Relaxed surfaces of TbAsTe (Pnma)

Miller indices refer to the conventional cell with roughly a = 18.4 Å, b = 4.1 Å, c = 4.1 Å. A slab's termination, or an adsorbate's site, needn't be the most stable one. Unless it was free, the lattice is the bulk crystal's, which may come from another functional.

A (100) slab (4 As, 4 Tb and 4 Te atoms), relaxed in r2SCAN:
12
Lattice="4.0622 0 0 0 4.1356 0 0 0 31.4153" pbc="T T F"
Te 1.016 0.964 7.578
Tb 3.047 3.041 8.756
As 3.047 0.793 11.07
As 1.016 3.313 11.189
Tb 1.016 1.118 13.488
Te 3.047 3.178 14.564
Te 1.016 1.11 16.851
Tb 3.047 3.185 17.927
As 3.047 1.246 20.227
As 1.016 2.861 20.345
Tb 1.016 0.973 22.66
Te 3.047 3.032 23.837
